Relaxed structures: amorphous SiO2/HfO2 with an oxide layer of 75% Te and 25% B

Each slab has the added oxide between SiO2 below and HfO2 above. Learned potentials melted, quenched and relaxed it. DFT then relaxed only its middle, for up to 12 steps.

A slab (B2Hf24O111Si24Te6), relaxed in r2SCAN:
167
Lattice="10.5 0 0 0 10.5 0 0 0 30" pbc="T T F"
O 4.976 3.59 5.437
O 7.311 4.863 5.488
O 5.118 6.359 5.497
O 6.064 8.851 5.549
O 5.819 0.955 5.638
O 8.697 2.614 5.743
O 8.28 0.032 5.769
O 0.345 1.408 5.815
O 3.318 1.573 5.915
Si 5.746 4.946 5.953
Si 4.845 2.131 6.189
O 9.864 5.05 6.246
Si 5.002 7.804 6.226
O 3.46 8.271 6.152
Si 6.719 10.214 6.174
Si 9.296 1.217 6.319
Si 8.514 4.124 6.3
Si 1.825 1.175 6.493
O 1.703 10.051 6.498
O 1.164 7.209 6.704
Si 2.095 8.552 6.979
Si 0.31 5.913 7.278
O 5.679 4.941 7.586
O 5.481 2.404 7.699
O 1.847 2.175 7.781
O 7.958 3.794 7.797
O 5.318 7.782 7.827
O 6.62 9.999 7.811
O 9.252 0.925 7.948
O 1.253 4.799 8.01
Si 6.4 3.652 8.27
O 9.771 6.56 8.303
O 2.117 8.838 8.577
Si 1.799 3.466 8.759
Si 5.643 9.071 8.76
O 8.858 8.914 8.977
O 4.357 10.012 9.078
Si 8.98 0.059 9.306
O 3.199 3.33 9.541
Si 9.188 7.403 9.501
Si 2.933 9.661 9.729
O 0.65 3.258 9.9
O 6.268 3.651 9.852
O 7.852 6.579 9.91
O 7.712 0.686 10.143
O 6.14 8.598 10.201
O 2.574 0.662 10.283
O 10.213 0.255 10.394
Si 3.304 2.11 10.67
O 10.275 7.25 10.749
O 2.976 8.586 10.938
O 4.821 2.04 11.092
Si 5.769 3.491 11.448
Si 7.527 6.122 11.429
Si 0.914 3.34 11.489
Si 7.371 0.965 11.734
O 6.402 5.098 11.757
Si 6.214 8.731 11.803
O 2.32 2.643 11.868
O 0.874 4.903 11.935
Si 10.334 6.132 11.94
Si 10.193 0.757 11.953
O 8.883 5.443 12.013
O 6.964 2.479 12.139
O 3.48 6.143 12.051
O 10.333 2.367 12.189
O 7.379 7.628 12.18
Si 3.446 7.734 12.236
O 6.381 10.267 12.232
O 4.536 4.01 12.524
O 8.719 0.5 12.559
O 4.923 8.255 12.619
O 0.742 10.373 12.831
B 4.002 5.188 12.992
O 0.002 6.916 13.367
O 2.472 8.295 13.45
Te 2.36 10.151 13.863
Te 9.039 7.882 14.194
O 3.851 5.498 14.296
O 7.939 6.405 14.584
Te 8.419 4.406 14.934
O 1.453 9.93 15.43
B 5.348 8.72 15.701
O 6.765 9.135 15.718
O 4.324 9.606 15.697
O 8.358 2.466 15.815
O 6.678 4.41 15.828
O 9.952 7.833 15.794
O 5.218 7.389 15.869
Te 5.687 2.72 16.041
O 9.623 5.006 16.186
O 0.581 2.404 16.329
Hf 3.811 5.987 16.285
O 4.166 3.739 16.417
Te 9.659 1.238 16.487
O 2.39 7.509 16.65
O 1.981 4.897 16.65
Hf 0.649 6.4 16.678
O 2.987 1.18 16.877
Hf 2.756 9.754 17.18
Te 7.371 8.087 17.263
Hf 2.312 2.956 17.384
O 6.103 2.302 17.778
O 8.787 9.172 17.815
O 4.457 6.014 18.191
O 5.98 8.886 18.177
O 9.315 1.366 18.339
O 0.095 6.492 18.478
O 1.123 9.873 18.544
O 1.045 2.947 19.03
O 3.71 2.945 19.018
O 3.701 9.8 19.024
Hf 9.426 9.947 19.641
Hf 5.782 2.932 19.711
O 7.718 3.292 19.705
Hf 9.574 2.869 20.003
Hf 5.633 9.752 19.959
O 7.571 9.992 20.02
Hf 4.109 6.305 20.079
O 2.503 7.635 20.207
O 2.425 5.102 20.29
Hf 0.85 6.4 20.256
Hf 2.083 9.692 20.293
Hf 2.457 2.973 20.518
O 5.398 1.207 20.628
O 0.047 8.405 20.62
O 10.12 1.065 20.704
O 5.175 4.611 20.673
O 10.37 4.606 20.728
O 5.223 7.973 20.712
O 2.321 1.064 20.822
O 3.783 2.876 22.333
O 9.034 2.871 22.332
O 3.786 6.368 22.328
O 9.033 6.373 22.328
O 3.783 9.885 22.325
O 9.032 9.884 22.324
O 1.059 2.874 22.532
O 6.309 2.87 22.522
O 1.056 6.371 22.525
O 6.307 6.366 22.529
O 1.056 9.875 22.522
O 6.306 9.87 22.525
Hf 5.19 1.121 22.814
Hf 10.44 1.123 22.817
Hf 5.19 4.617 22.819
Hf 10.442 4.62 22.82
Hf 5.196 8.119 22.815
Hf 10.443 8.123 22.812
Hf 2.527 2.872 23.919
Hf 7.774 2.868 23.915
Hf 2.528 6.371 23.911
Hf 7.779 6.367 23.913
Hf 2.527 9.875 23.909
Hf 7.779 9.872 23.911
O 1.374 1.121 24.343
O 3.816 1.123 24.288
O 6.623 1.121 24.34
O 9.065 1.12 24.289
O 1.378 4.625 24.346
O 3.818 4.622 24.291
O 6.626 4.616 24.344
O 9.066 4.622 24.288
O 1.381 8.123 24.334
O 3.82 8.124 24.281
O 6.631 8.118 24.34
O 9.07 8.124 24.281

A slab (B2Hf24O111Si24Te6), relaxed in r2SCAN:
167
Lattice="10.5 0 0 0 10.5 0 0 0 31" pbc="T T F"
O 4.485 0.013 5.401
O 4.401 7.62 5.464
O 4.502 2.638 5.948
O 2.312 8.982 6.041
Si 3.951 9.093 6
O 3.802 5.15 6.143
Si 5.057 1.201 6.398
O 6.688 1.162 6.563
Si 4.222 6.594 6.745
O 2.048 3.235 6.776
Si 3.596 3.694 6.792
O 0.42 6.954 7.178
Si 1.615 8.083 7.251
O 10.227 4.294 7.401
O 8.996 0.065 7.45
O 5.656 6.439 7.487
O 4.698 9.013 7.464
O 8.428 6.353 7.677
O 2.917 7.122 7.659
Si 7.608 0.792 7.879
O 4.47 0.941 7.915
Si 0.862 3.185 7.876
Si 9.959 5.845 7.917
O 0.477 1.61 8.059
O 0.916 9.347 8.052
Si 10.395 0.1 8.312
O 4.059 3.789 8.339
Si 6.963 6.134 8.379
Si 5.059 10.08 8.612
O 6.933 4.547 8.67
O 8.03 2.126 8.751
O 6.671 10.283 8.778
O 1.39 3.783 9.302
O 10.197 5.749 9.539
Si 7.188 3.259 9.572
O 6.806 7.042 9.709
Si 4.221 3.032 9.775
O 9.986 0 9.881
O 5.771 2.56 9.94
O 4.424 9.553 9.954
O 3.272 1.757 10.121
Si 0.715 4.791 10.371
O 7.897 3.842 10.912
O 8.305 8.857 10.937
O 3.952 4.044 11.017
Si 7.244 7.687 11.133
O 1.711 5.748 11.195
Si 9.638 9.722 11.264
O 0.108 3.716 11.449
O 1.845 10.328 11.43
Si 2.842 1.05 11.513
Si 4.522 9.239 11.533
O 5.91 8.417 11.819
O 0.213 8.652 11.823
O 7.967 6.464 11.974
O 3.265 8.359 11.993
O 4.24 0.293 12.166
Si 7.598 4.874 12.181
O 5.993 5.049 12.268
O 9.314 0.28 12.463
O 2.186 2.231 12.471
Si 4.539 4.439 12.46
Si 1.723 8.861 12.471
Si 0.914 3.221 12.78
Si 2.014 5.914 12.798
O 3.624 5.658 13.038
Te 8.558 1.971 13.168
O 1.546 7.328 13.338
O 8.249 4.13 13.447
O 1.358 4.591 13.52
O 4.649 3.263 13.584
O 10.35 2.397 13.697
O 1.827 9.768 13.92
Te 3.336 0.19 14.623
O 4.402 9.209 14.804
O 8.225 1.428 14.938
Te 5.017 6.87 15.011
Si 4.651 3.526 15.213
O 5.308 5.009 15.448
O 3.106 3.483 15.707
O 8.076 8.978 15.687
O 3.283 6.782 15.815
Te 9.794 8.15 15.883
O 5.426 2.391 16.04
O 2.279 0.625 16.289
B 2.78 7.865 16.494
O 1.433 8.116 16.53
Hf 8.156 0.277 16.566
O 5.904 7.338 16.571
O 0.394 3.917 16.656
O 10.119 9.851 16.818
O 6.176 0.016 16.876
Te 9.016 3.848 16.899
Hf 1.966 2.66 17.035
O 3.496 8.76 17.25
O 9.245 2.045 17.435
O 9.392 7.138 17.405
Hf 5.604 8.785 17.924
Hf 1.601 9.771 17.855
Hf 5.634 1.74 17.97
O 6.855 3.303 18.164
O 3.707 2.162 18.267
O 1.014 1.335 18.441
O 9.008 4.774 18.57
O 7.816 0.631 18.731
O 1.961 3.695 18.884
O 7.293 8.479 18.951
Hf 8.372 6.853 19.233
O 1.729 8.037 19.217
O 6.526 5.896 19.309
O 5.268 10.445 19.264
O 2.768 10.354 19.36
Hf 9.672 1.118 19.459
Te 1.406 5.406 19.46
O 4.609 7.816 19.5
O 0.029 9.59 19.451
B 0.507 8.312 19.709
Hf 2.53 1.773 19.977
Hf 7.304 4 19.984
O 10.269 7.282 20.276
O 6.147 2.137 20.481
O 8.963 2.795 20.472
O 3.01 5.652 20.55
Hf 6.76 0.222 20.636
Hf 5.056 6.212 20.684
Hf 3.873 9.307 20.681
O 8.405 5.655 20.93
O 8.729 0.219 21.037
O 0.646 4.585 20.998
O 0.776 1.596 21.128
O 5.679 4.404 21.172
O 3.25 3.092 21.377
O 3.328 0.605 21.6
O 5.792 9.216 21.606
O 8.503 8.255 21.819
O 2.917 8.271 22.015
Hf 10.05 3.019 22.189
Hf 5.037 2.817 22.396
Hf 9.655 6.542 22.429
Hf 2.32 4.705 22.46
O 5.559 6.796 22.535
O 5.791 0.931 22.726
Hf 9.556 9.889 22.696
O 1.246 6.301 22.871
Hf 2.15 1.21 23.106
O 9.298 1.467 23.249
O 9.339 4.635 23.152
Hf 7.012 8.253 23.188
O 1.397 3.138 23.278
O 6.819 3.342 23.444
O 4.031 4.762 23.38
O 0.864 10.265 23.41
O 10.278 8.176 23.658
Hf 1.869 8.334 23.661
O 7.954 9.933 23.805
O 3.866 1.953 23.93
O 8.075 6.675 23.894
Hf 4.905 0.018 24.343
Hf 7.588 1.591 24.364
Hf 4.673 6.475 24.403
O 2.986 10.067 24.362
O 5.471 8.546 24.514
Hf 7.712 4.718 24.579
O 2.919 7.207 24.906
O 6.058 5.477 25.377
O 6.146 0.899 25.534
O 8.31 3.062 25.483

A slab (B2Hf24O111Si24Te6), relaxed in r2SCAN:
167
Lattice="10.5 0 0 0 10.5 0 0 0 30" pbc="T T F"
O 0.985 2.749 5.364
O 1.237 5.369 5.491
O 4.037 5.784 5.562
O 2.121 0.061 5.738
O 10.129 0.573 5.739
O 2.299 7.861 5.716
O 9.185 4.072 5.947
O 6.572 4.59 6.05
Si 2.515 6.272 6.039
O 8.583 8.67 6.043
Si 1.067 1.28 6.073
O 7.373 2.01 6.126
Si 0.334 4.105 6.061
O 6.233 7.219 6.11
Si 5.492 5.781 6.376
Si 7.741 3.559 6.578
Si 1.964 9.177 6.613
O 6.373 9.893 6.583
Si 7.108 8.425 6.742
Si 9.562 9.841 6.651
Si 7.122 0.737 7.141
O 0.416 9.106 7.163
O 1.441 1.63 7.642
O 8.574 0.166 7.668
O 0.587 4.054 7.662
O 2.531 6.176 7.656
O 5.068 5.57 7.936
O 2.905 9.26 7.939
O 7.752 3.458 8.233
O 3.155 3.699 8.207
O 7.347 8.009 8.302
O 6.284 1.317 8.398
Si 1.657 3.068 8.378
Si 3.575 5.255 8.491
Si 7.012 2.509 9.318
Si 2.946 9.063 9.538
Si 7.993 7.599 9.71
O 1.099 2.871 9.887
O 7.8 5.986 9.857
O 4.115 8.044 10.033
O 1.55 8.445 10.03
O 3.361 5.544 10.053
O 9.533 7.99 10.058
O 3.231 0.031 10.182
O 7.96 1.644 10.293
O 6.323 3.678 10.257
O 7.085 8.475 10.72
Si 6.813 5.136 10.834
Si 4.117 6.691 10.936
Si 0.353 8.059 11.032
O 5.581 6.1 11.161
Si 0.815 2.614 11.451
O 0.603 6.573 11.647
Si 3.275 0.595 11.689
Si 8.341 1.343 11.832
O 2.06 1.671 11.933
O 9.9 1.892 11.915
O 4.742 1.192 11.991
O 0.914 4.008 12.231
Si 7.476 8.838 12.227
O 0.299 9.156 12.227
O 8.266 10.265 12.246
O 7.591 5 12.251
O 3.428 6.911 12.365
O 2.848 9.865 12.705
O 7.182 2.04 12.763
Si 0.647 5.48 12.83
O 8.356 7.584 12.804
O 6.09 8.858 13.046
Si 5.683 1.614 13.278
Si 8.237 6.029 13.323
O 9.725 5.478 13.602
Te 1.22 10.237 13.671
O 1.704 5.734 14.03
O 4.902 2.749 14.117
B 5.678 9.509 14.175
O 5.803 0.346 14.267
Te 3.316 6.783 14.31
O 7.463 6.066 14.72
O 2.82 0.879 14.779
O 4.381 5.428 14.789
O 1.253 8.774 14.818
O 5.132 8.745 15.174
Te 3.414 2.531 15.398
Te 10.058 7.935 15.823
O 8.826 1.875 16.387
O 9.603 9.609 16.413
B 5.678 8.9 16.468
O 6.749 9.71 16.539
Te 10.053 3.252 16.638
Te 7.049 5.844 16.6
O 4.559 2.037 16.784
O 1.127 2.136 16.854
O 8 4.342 17.001
O 0.854 7.332 17.011
O 8.378 7.156 17.13
Hf 8.156 0.275 17.469
O 5.133 8.131 17.454
O 10.219 3.334 18.52
O 6.49 0.903 18.697
O 3.045 5.804 18.74
O 3.021 0.562 18.796
O 9.975 0.667 18.754
Hf 4.643 1.856 18.833
O 2.915 3.067 18.856
O 8.046 9.341 18.868
Hf 1.229 1.838 18.995
O 9.94 5.863 18.965
O 6.568 6.258 19.007
Hf 1.235 6.901 18.985
Hf 4.577 7.198 19.157
Hf 8.5 7.339 19.412
O 2.713 8.235 19.476
O 10.406 8.272 19.623
O 5.059 3.502 19.975
O 8.121 3.517 20.267
Hf 2.981 4.472 20.315
O 5.033 8.78 20.283
Hf 9.892 4.399 20.366
Hf 6.602 4.705 20.443
Hf 3.177 9.924 20.414
Hf 9.763 10.011 20.397
Hf 6.689 10.052 20.376
O 1.134 3.245 20.565
O 1.257 0.393 20.741
O 4.762 0.771 20.783
O 1.353 5.847 20.787
O 4.661 5.925 20.847
O 8.228 0.747 20.944
O 8.32 5.953 20.927
O 8.138 8.587 21.008
O 2.996 4.773 22.518
O 6.505 4.778 22.514
O 10.003 4.777 22.52
O 2.998 10.021 22.516
O 6.507 10.024 22.514
O 10.008 10.024 22.509
O 3.001 2.045 22.716
O 6.504 2.049 22.706
O 10.002 2.051 22.707
O 3.011 7.298 22.713
O 6.51 7.301 22.704
O 10.013 7.299 22.712
Hf 1.25 0.931 22.999
Hf 4.753 0.933 23.001
Hf 8.255 0.933 22.995
Hf 1.26 6.182 23.006
Hf 4.76 6.184 22.999
Hf 8.26 6.184 23
Hf 3.002 3.516 24.101
Hf 6.505 3.518 24.095
Hf 10.002 3.517 24.101
Hf 3.011 8.767 24.101
Hf 6.513 8.766 24.096
Hf 10.013 8.77 24.097
O 1.248 2.365 24.528
O 4.756 2.369 24.526
O 8.252 2.367 24.524
O 1.254 4.806 24.478
O 4.752 4.808 24.467
O 8.251 4.81 24.473
O 1.264 7.614 24.533
O 4.766 7.617 24.528
O 8.259 7.617 24.526
O 1.254 10.056 24.471
O 4.756 10.058 24.469
O 8.264 10.058 24.465

A slab (B2Hf24O111Si24Te6), relaxed in r2SCAN:
167
Lattice="10.5 0 0 0 10.5 0 0 0 30" pbc="T T F"
O 5.09 1.649 5.372
O 2.459 2.173 5.388
O 3.092 10.142 5.354
O 7.808 2.2 5.637
O 2.63 7.328 5.662
Si 3.602 1.123 5.857
O 6.095 4.151 5.899
O 10.441 2.784 5.952
O 2.141 4.635 6.045
O 9.418 0.23 6.115
Si 6.279 2.517 6.089
O 0.182 6.115 6.107
Si 3.26 8.761 6.205
Si 1.507 3.139 6.284
Si 9.194 1.832 6.413
Si 1.749 6.162 6.438
O 4.846 8.746 6.428
O 8.343 5.433 6.544
O 9.32 8.074 6.672
O 6.265 6.781 6.844
Si 6.777 5.261 6.889
Si 9.443 6.507 7.043
O 7.219 9.412 6.967
Si 8.832 9.543 7.068
Si 6.088 8.315 7.334
O 3.617 1.126 7.488
O 6.202 2.205 7.688
O 2.619 8.9 7.683
O 1.699 2.822 7.879
O 8.988 1.961 8.038
O 1.749 6.509 8.045
O 6.53 4.688 8.389
Si 3.077 2.262 8.515
O 4.138 3.494 8.615
O 9.324 9.931 8.566
O 9.465 6.393 8.675
Si 5.746 3.326 8.766
Si 2.61 7.685 8.757
O 5.972 8.357 8.967
O 3.969 6.852 9.071
Si 9.188 0.887 9.262
O 2.894 1.637 9.96
Si 5.125 7.462 10.034
O 2.071 8.43 10.09
O -0.001 1.149 10.182
Si 9.717 6.562 10.23
O 7.936 0.834 10.296
O 6.064 2.971 10.298
O 8.758 7.752 10.718
O 5.88 6.309 10.864
O 0.117 5.687 11.081
O 4.425 8.372 11.17
Si 2.902 8.862 11.447
Si 3.001 1.502 11.555
Si 0.212 1.025 11.795
O 3.172 10.422 11.818
Si 7.893 0.725 11.922
Si 5.76 2.903 11.886
O 4.199 2.445 12.119
O 1.532 1.921 12.173
Si 8.437 8.095 12.303
O 0.497 10.027 12.268
O 7.819 9.633 12.356
O 9.283 1.418 12.482
O 6.682 1.669 12.461
Si 6.118 6.017 12.466
O 6.134 4.362 12.552
O 2.096 8.112 12.626
O 7.474 6.877 12.806
O 9.818 7.939 13.09
Si 0.716 8.755 13.302
O 5.083 6.7 13.509
O 3.355 5.187 13.697
Te 1.549 4.591 13.871
B 3.909 6.369 14.183
O 0.973 9.017 14.819
O 0.922 5.896 14.933
O 2.146 3.215 15.07
O 3.384 7.13 15.171
O 3.669 0.851 15.633
Te 3.972 9.117 15.604
Te 1.943 1.462 15.964
Te 7.883 1.488 16.073
O 9.611 7.125 16.173
O 6.734 0.117 16.457
Hf 1.131 7.5 16.495
O 9.499 0.71 16.716
O 5.562 5.401 16.766
Te 7.863 6.992 16.772
O 2.582 9.069 16.836
O 5.184 8.691 16.934
O 7.434 2.579 17.499
O 2.166 2.259 17.58
Te 5.017 3.904 17.598
O 1.709 6.124 17.649
O 8.062 8.612 17.799
O 0.492 8.574 18.237
O 8.115 5.977 18.308
Hf 6.296 9.607 18.401
Hf 9.624 10.056 18.36
O 3.735 4.498 18.905
O 7.949 0.181 19.216
O 5.519 0.764 19.174
O 6.101 3.878 19.226
O 0.514 0.501 19.342
O 1.016 3.998 19.35
O 5.943 7.849 19.381
O 3.002 0.435 19.48
O 2.973 7.649 19.486
Hf 7.249 2.108 19.624
Hf 2.127 5.733 19.565
Hf 1.804 2.132 19.689
Hf 1.904 9.317 19.746
O 8.964 2.743 20.042
Hf 7.638 6.687 20.175
O 3.54 2.531 20.798
O 9.004 8.041 20.765
Hf 4.77 4.141 20.888
Hf 10.151 4.106 20.906
Hf 4.535 7.69 20.924
Hf 4.504 0.542 20.954
O 8.575 5.283 20.97
O 3.581 5.769 21.08
O 0.836 5.874 21.196
O 6.109 2.359 21.325
O 6.058 6.02 21.308
O 0.62 8.931 21.336
O 3.328 9.345 21.296
O 5.853 9.466 21.344
O 0.862 2.458 21.398
B 10.04 8.128 21.597
O 4.858 0.653 23
O 10.108 0.658 22.988
O 4.853 4.148 23.002
O 10.103 4.154 22.988
O 4.855 7.644 23.001
O 10.105 7.656 22.99
O 2.137 0.653 23.183
O 7.386 0.651 23.193
O 7.38 4.148 23.201
O 2.133 4.157 23.186
O 2.135 7.656 23.186
O 7.383 7.651 23.196
Hf 1.02 2.404 23.467
Hf 6.269 2.398 23.488
Hf 1.019 5.905 23.469
Hf 6.269 5.899 23.488
Hf 1.02 9.405 23.47
Hf 6.272 9.4 23.483
Hf 3.603 0.651 24.58
Hf 8.861 0.652 24.578
Hf 8.861 4.149 24.58
Hf 3.602 4.153 24.582
Hf 3.602 7.652 24.582
Hf 8.859 7.652 24.579
O 10.156 2.405 24.945
O 10.155 5.903 24.946
O 10.154 9.407 24.944
O 2.456 2.404 24.996
O 4.899 2.399 24.96
O 7.713 2.398 25.013
O 2.456 5.906 25.001
O 4.9 5.897 24.96
O 7.715 5.903 25.01
O 2.456 9.403 25.004
O 4.898 9.401 24.951
O 7.713 9.403 25.01

A slab (B2Hf24O111Si24Te6), relaxed in r2SCAN:
167
Lattice="10.5 0 0 0 10.5 0 0 0 30" pbc="T T F"
O 1.002 2.716 5.436
O 2.104 0.169 5.499
O 2.278 7.878 5.458
O 9.487 4.816 5.554
O 1.642 5.239 5.565
O 3.65 2.209 5.702
O 10.461 9.365 5.761
Si 0.465 4.179 5.979
Si 1.547 9.244 6.04
Si 2.14 1.703 6.051
O 4.192 6.049 6.144
O 9.032 7.354 6.144
O 7.857 9.764 6.107
O 6.905 5.936 6.202
Si 2.596 6.413 6.163
O 5.622 3.816 6.301
Si 8.516 5.862 6.415
O 6.033 1.217 6.473
Si 4.952 2.414 6.649
Si 9.152 8.893 6.573
Si 5.515 5.344 6.816
Si 6.982 0.121 7.175
O 0.287 3.91 7.569
O 1.738 9.137 7.644
O 2.01 1.713 7.687
O 2.138 6.531 7.718
O 8.753 5.523 7.979
O 6.092 9.52 8.005
O 8.085 0.843 8.159
O 4.447 2.524 8.2
O 9.304 9.105 8.208
O 5.449 5.414 8.452
Si 2.284 7.912 8.54
O 3.814 0.083 8.567
Si 3.244 1.565 8.729
Si 9.769 4.477 8.669
O 3.886 8.082 8.789
Si 4.805 9.402 8.976
Si 8.918 10.337 9.207
O 9.119 3.314 9.592
O 0.058 5.442 9.662
O 6.567 3.604 9.844
Si 5.686 4.941 9.95
O 1.557 7.624 9.947
O 10.229 0.312 10.092
O 2.821 1.945 10.211
O 7.865 9.974 10.402
O 5.156 9.603 10.518
O 4.285 4.58 10.622
Si 7.909 3.33 10.675
Si 0.892 6.316 10.67
O 6.479 6.005 10.916
O 7.656 1.934 11.402
O 1.935 5.307 11.353
Si 0.085 0.206 11.717
Si 7.73 0.366 11.764
Si 2.732 1.77 11.807
O 8.107 4.51 11.8
O 10.458 6.889 11.843
Si 3.323 4.746 11.892
B 7.382 5.674 11.911
O 1.186 1.35 12.115
Si 4.905 9.921 12.069
O 0.747 9.332 12.198
O 3.815 0.636 12.283
O 9.165 0.28 12.538
O 3.081 3.222 12.491
O 6.397 10.411 12.587
O 4.376 8.565 12.746
O 3.97 5.844 12.893
O 7.476 6.529 12.989
Si 0.53 7.915 12.968
O 2.024 7.503 13.438
Si 3.629 7.326 13.511
O 10 7.866 14.184
Te 8.242 6.84 14.735
O 8.918 5.07 14.842
O 4.08 7.41 15.029
Te 3.222 2.577 15.623
O 3.31 4.452 15.643
O 1.379 2.572 15.843
B 9.793 4.54 15.828
O 6.655 6.204 15.924
O 6.637 9.034 15.968
O 0.34 5.304 16.215
O 1.238 0.004 16.276
O 9.432 3.329 16.34
O 8.59 0.473 16.447
Te 6.723 0.327 16.59
Hf 5.364 7.561 16.551
Hf 10.321 1.522 16.707
Te 2.139 9.016 16.916
Hf 2.184 5.468 17.027
O 4.052 9.434 17.005
O 3.913 2.215 17.3
Te 6.715 3.894 17.5
O 3.768 6.677 17.593
O 6.68 2.161 18.216
O 2.211 4.139 18.349
O 5.173 4.52 18.405
O 1.156 6.86 18.356
O 6.482 10.248 18.368
O 10.384 1.391 18.589
Te 9.677 6.59 18.64
O 5.903 7.84 18.664
O 2.168 9.544 18.72
O 7.743 4.639 18.826
Hf 4.447 9.511 19.136
Hf 3.975 2.897 19.402
O 10.182 4.846 19.364
O 9.89 8.299 19.432
O 4.462 0.909 19.527
Hf 4.601 6.309 19.558
O 3.464 7.945 20.107
Hf 6.558 1.123 20.19
O 8.475 6.471 20.331
Hf 1.382 8.215 20.332
Hf 9.847 1.027 20.428
O 8.189 2.368 20.418
O 2.401 2.614 20.416
Hf 1.536 4.401 20.354
O 3.486 4.961 20.356
O 8.247 10.232 20.418
Hf 7.348 8.232 20.476
Hf 8.639 4.282 20.68
O 5.552 2.8 20.822
O 5.775 9.653 20.817
O 5.951 6.645 20.942
O 10.446 3.062 20.996
O 0.842 6.398 20.979
O 0.559 9.969 20.958
O 7.071 1.14 22.548
O 1.824 1.144 22.56
O 1.827 4.641 22.566
O 7.074 4.646 22.55
O 1.824 8.136 22.559
O 7.072 8.138 22.554
O 4.544 1.132 22.748
O 9.799 1.142 22.749
O 9.799 8.14 22.748
O 4.549 4.635 22.757
O 9.8 4.639 22.754
O 4.548 8.133 22.754
Hf 0.417 2.89 23.048
Hf 5.66 2.884 23.032
Hf 0.418 6.39 23.045
Hf 5.666 6.385 23.042
Hf 0.415 9.889 23.039
Hf 5.662 9.885 23.037
Hf 3.08 1.131 24.145
Hf 8.327 1.139 24.133
Hf 3.083 4.632 24.15
Hf 8.327 4.639 24.137
Hf 3.08 8.131 24.145
Hf 8.33 8.139 24.136
O 1.788 2.884 24.523
O 7.035 2.891 24.499
O 1.788 6.391 24.522
O 7.037 6.39 24.516
O 1.788 9.889 24.511
O 7.036 9.895 24.506
O 4.231 2.879 24.567
O 9.475 2.888 24.569
O 4.231 6.381 24.572
O 9.477 6.391 24.563
O 4.231 9.881 24.57
O 9.477 9.889 24.562
